Relaxed structures: Fm-3m Au(111) on P3121 AlPO4(0001)

6 cells of Au(111) on 2 of AlPO4(0001), with [1-21] along [2-1-10]; the film is strained by −2.9% and −2.9% in the plane and +3.8% along its normal. The learned potential PET-MAD placed the film on the substrate, for up to three pairs of terminations. DFT then relaxed up to 6 Å on each side of the interface, with the rest of the substrate held and the rest of the film rigid, and the same atoms of each slab alone.

The interface (Al12Au30O48P12), relaxed in r2SCAN+rVV10:
102
Lattice="-2.446 4.2365 0 -7.3379 -4.2365 0 0 0 46.08" pbc="T T F"
O -7.253 0.199 6.623
O -1.966 0.262 6.881
P -7.622 -0.267 7.947
O -8.403 -1.627 8.005
O -3.708 -1.406 7.975
P -2.92 -0.179 8.036
Al -0.705 0.899 7.965
O -6.313 -3.398 8.575
O -3.616 1.078 8.582
O -6.568 -0.412 9.07
O -1.594 -0.312 9.114
Al -6.031 -1.939 9.757
Al -3.649 2.307 9.801
O -4.549 -1.753 10.59
O -2.12 2.515 10.598
O -7.143 -2.448 11.03
O -4.676 1.803 11.102
P -6.07 1.966 11.682
P -1.183 1.973 11.67
O -6.548 0.618 12.204
O -1.656 0.618 12.204
O -8.492 -1.275 12.838
O -3.6 -1.275 12.838
Al -7.527 0 13.507
Al -2.635 0 13.507
O -6.046 -2.962 14.176
O -3.6 1.275 14.176
O -6.548 -0.618 14.809
O -1.656 -0.618 14.809
P -6.019 -1.952 15.321
P -3.573 2.284 15.321
O -4.599 -1.743 15.832
O -2.153 2.494 15.832
O -6.88 -2.48 16.465
O -4.434 1.756 16.465
Al -6.021 1.955 17.135
Al -1.129 1.955 17.135
O -6.642 0.482 17.804
O -1.75 0.481 17.804
O -8.421 -1.125 18.437
O -3.529 -1.125 18.437
P -7.529 0 18.948
P -2.638 0 18.948
O -5.975 -3.111 19.46
O -3.529 1.125 19.46
O -6.642 -0.482 20.093
O -1.75 -0.481 20.093
Al -6.021 -1.955 20.762
Al -3.575 2.282 20.762
O -4.434 -1.756 21.431
O -1.988 2.48 21.431
O -7.045 -2.494 22.065
O -4.599 1.743 22.065
P -1.127 1.95 22.583
P -6.008 2.006 22.595
O -1.611 0.608 23.119
O -6.535 0.685 23.182
O -8.497 -1.248 23.711
O -3.608 -1.176 23.692
Al -7.689 0.122 24.343
Al -2.643 0.075 24.44
O -6.332 -2.815 24.815
O -3.451 1.526 24.924
O -1.978 -0.648 25.863
O -6.761 -0.485 25.854
P -6.38 -2.067 26.163
P -3.742 2.264 26.252
O -4.903 -2.009 26.626
O -4.779 1.339 26.968
O -7.318 -2.646 27.138
O -2.55 2.498 27.118
Al -6.402 0.849 27.209
Au -7.146 -0.05 29.387
Au -2.283 2.757 29.416
Au -7.166 -2.898 29.497
Au -2.292 -0.07 29.549
Au -4.716 -1.457 29.562
Au -4.722 1.353 29.655
Au -8.045 -1.406 31.869
Au -0.683 0.003 31.935
Au -5.609 -2.83 31.977
Au -3.155 -1.405 32.026
Au -5.612 -0.013 32.028
Au -3.132 1.429 31.987
Au -6.488 -1.294 34.413
Au -8.934 0.118 34.413
Au -4.042 0.118 34.413
Au -6.488 1.53 34.413
Au -1.596 1.53 34.413
Au -4.042 2.942 34.413
Au -7.301 -2.713 36.886
Au -4.856 -1.3 36.886
Au -7.301 0.112 36.886
Au -2.409 0.112 36.886
Au -4.856 1.524 36.886
Au -2.409 2.936 36.886
Au -5.669 -2.712 39.421
Au -8.115 -1.3 39.421
Au -3.223 -1.3 39.421
Au -5.669 0.113 39.421
Au -0.777 0.113 39.421
Au -3.223 1.525 39.421

The strained slab of Fm-3m Au(111) alone (Au30), relaxed in r2SCAN+rVV10:
30
Lattice="-2.446 4.2365 0 -7.3379 -4.2365 0 0 0 23.04" pbc="T T F"
Au -7.17 -2.954 6.603
Au -4.724 -1.542 6.603
Au -7.17 -0.13 6.603
Au -2.278 -0.13 6.603
Au -4.724 1.283 6.603
Au -2.278 2.695 6.603
Au -5.554 -2.929 9.093
Au -8 -1.517 9.093
Au -3.108 -1.517 9.093
Au -5.554 -0.105 9.093
Au -0.662 -0.105 9.093
Au -3.108 1.307 9.093
Au -6.409 -1.45 11.521
Au -8.855 -0.038 11.521
Au -3.963 -0.038 11.521
Au -6.409 1.374 11.521
Au -1.517 1.374 11.521
Au -3.963 2.787 11.521
Au -7.222 -2.868 13.993
Au -4.776 -1.456 13.993
Au -7.222 -0.044 13.993
Au -2.33 -0.044 13.993
Au -4.776 1.368 13.993
Au -2.33 2.781 13.993
Au -5.59 -2.867 16.529
Au -8.036 -1.455 16.529
Au -3.144 -1.455 16.529
Au -5.59 -0.043 16.529
Au -0.698 -0.043 16.529
Au -3.144 1.369 16.529
